Relaxed structures: β-Al0.5In0.5GaO3/β-AlIn0.5Ga0.5O3 on β-AlIn0.5Ga0.5O3(001)

Each layer is strained to the substrate's lattice, and an alloy is one ordered cell. In a superlattice, the layers' middles were held while the interfaces relaxed.

Bulk beta-Al0.5In0.5GaO3, strained in its (001) plane (Al0.5In0.5GaO3), relaxed in r2SCAN:
{"group": "P2/m", "cell": {"a": 5.924, "b": 3.068, "c": 12.395, "beta": 102.82}, "sites": [["Al", "2n", 0.2997, 0.5, 0.1476], ["Ga", "2m", 0.2069, 0, 0.9126], ["Ga", "2n", 0.1964, 0.5, 0.401], ["In", "2m", 0.3311, 0, 0.6634], ["O", "2m", 0.1081, 0, 0.1521], ["O", "2m", 0.2548, 0, 0.4854], ["O", "2m", 0.4594, 0, 0.8422], ["O", "2n", 0.1005, 0.5, 0.6746], ["O", "2n", 0.2525, 0.5, 0.9963], ["O", "2n", 0.4037, 0.5, 0.3096]]}

A superlattice of the two layers (15 Al, 15 Ga, 10 In and 60 O atoms), relaxed in r2SCAN:
100
Lattice="12.395 0 0 0 3.068 0 5.9246 0 28.6807" pbc="T T T"
O 1.707 0 0.571
O 8.232 1.534 0.59
Ga 11.048 0 1.217
Ga 4.727 1.534 1.15
O 5.69 0 1.493
O 12.016 1.534 1.482
Al 1.438 1.534 1.701
In 7.794 0 1.921
O 3.299 1.534 2.318
O 9.836 0 2.662
O 1.246 0 3.116
O 7.777 1.534 3.45
In 3.283 0 3.859
Al 9.647 1.534 4.051
O 5.394 0 4.307
O 11.458 1.534 4.324
Ga 12.436 0 4.581
Ga 6.368 1.534 4.641
O 9.338 0 5.151
O 2.852 1.534 5.195
O 12.823 0 6.4
O 6.915 1.534 6.356
Ga 3.398 1.534 6.91
Ga 9.725 0 6.971
O 4.368 0 7.248
O 10.703 1.534 7.234
Al 12.516 1.534 7.507
In 6.474 0 7.688
O 1.992 1.534 8.107
O 8.521 0 8.429
O 12.326 0 8.898
O 6.46 1.534 9.22
In 14.373 0 9.639
Al 8.331 1.534 9.821
O 4.084 0 10.08
O 10.144 1.534 10.093
Ga 11.122 0 10.359
Ga 5.055 1.534 10.42
O 8.02 0 10.923
O 13.931 1.534 10.972
O 5.61 1.534 12.134
O 11.497 0 12.182
Ga 8.409 0 12.739
Ga 14.483 1.534 12.686
O 3.064 0 13.015
O 9.383 1.534 12.996
Al 11.188 1.534 13.285
In 5.179 0 13.472
O 13.06 1.534 13.869
O 7.229 0 14.215
O 10.972 0 14.705
O 5.176 1.534 15.004
In 13.041 0 15.395
Al 7.062 1.534 15.616
O 15.162 0 15.811
O 8.902 1.534 15.846
Al 9.773 0 16.08
Ga 3.73 1.534 16.153
O 6.793 0 16.738
O 12.642 1.534 16.725
O 10.137 0 17.839
O 4.31 1.534 17.852
Ga 13.219 1.534 18.424
Al 7.173 0 18.49
O 8.04 1.534 18.718
O 14.188 0 18.755
Al 9.871 1.534 18.963
In 16.318 0 19.188
O 11.755 1.534 19.557
O 5.995 0 19.878
O 9.676 0 20.394
O 16.31 1.534 20.715
In 11.747 0 21.084
Al 5.8 1.534 21.309
O 13.877 0 21.517
O 7.631 1.534 21.554
Al 8.498 0 21.784
Ga 14.847 1.534 21.85
O 5.53 0 22.429
O 11.36 1.534 22.42
O 8.866 0 23.54
O 15.432 1.534 23.549
Ga 11.945 1.534 24.118
Al 5.899 0 24.184
O 6.765 1.534 24.42
O 12.91 0 24.455
Al 8.598 1.534 24.665
In 15.035 0 24.881
O 10.485 1.534 25.26
O 17.116 0 25.568
O 8.405 0 26.098
O 15.03 1.534 26.399
In 10.481 0 26.789
Al 16.926 1.534 26.977
O 12.612 0 27.235
O 6.359 1.534 27.27
Al 7.235 0 27.501
Ga 13.588 1.534 27.563
O 16.621 0 28.072
O 10.088 1.534 28.125
